Relaxed point defects in La3Ag3LiMg2As6 (P31m)

Each is one defect in a periodic cell, named by the atoms that it adds and removes. Nearby atoms may have rearranged, and its site needn't be the most stable one. Unless it was free, the lattice is the bulk crystal's, which may come from another functional.

One La vacancy (Ag12As24La11Li4Mg8), relaxed in r2SCAN:
59
Lattice="-11.3741 -6.5668 -7.1166 7.5827 13.1337 0 0 -13.1337 -7.1166" pbc="T T T"
La -6.332 -10.964 -14.216
As -7.582 -13.152 -12.521
As -3.789 -6.566 -12.504
Ag -8.828 -15.32 -11.67
Ag -5.077 -13.137 -11.682
Ag -8.827 -10.965 -11.663
Ag -5.03 -8.746 -11.664
Ag -1.285 -6.575 -11.695
Ag -5.035 -4.392 -11.663
Li -7.568 -13.128 -9.888
Mg -3.787 -10.971 -9.884
Mg -0.008 -4.394 -9.877
Mg -3.789 -2.18 -9.883
Mg -7.526 -8.651 -9.79
Li -3.898 -6.57 -9.819
As -5.026 -8.834 -8.961
As -8.946 -6.569 -8.979
As -5.032 -4.309 -8.953
As -5.031 -13.154 -8.918
As -8.844 -10.909 -8.931
As -1.272 -10.937 -8.92
As -1.258 -6.576 -8.918
As 2.512 -4.371 -8.911
As -1.263 -2.201 -8.92
As -5.034 0.017 -8.926
La -2.596 -8.731 -7.136
La 1.281 -6.579 -7.107
La -10.091 -4.434 -7.128
La -2.601 -4.425 -7.138
La -6.323 -2.226 -7.126
La 1.251 -2.173 -7.104
La -2.5 0.006 -7.122
La 5.072 -0.005 -7.092
La 1.272 2.221 -7.134
La -2.5 4.434 -7.13
As -0.006 -8.756 -5.427
As -3.82 -6.578 -5.367
As -7.572 -4.412 -5.397
As -0.018 -4.386 -5.413
As -3.794 -2.198 -5.415
As 3.792 -2.187 -5.389
As -0.007 0.023 -5.413
As -3.77 2.189 -5.432
As 3.789 2.192 -5.387
As 0.027 4.419 -5.402
Ag -5.061 -4.433 -4.589
Ag -1.254 -2.159 -4.567
Ag 2.479 0.001 -4.552
Ag -1.238 2.191 -4.554
Ag 2.533 4.405 -4.571
Ag -1.303 -6.571 -4.55
Mg 0.005 -4.356 -2.757
Mg -3.799 -2.207 -2.761
Li -0.046 -0.007 -2.774
Mg 0.003 4.374 -2.761
Li 3.773 6.553 -2.757
Mg 3.842 2.085 -2.677
As -1.287 -2.206 -1.802
As 2.526 4.336 -1.805
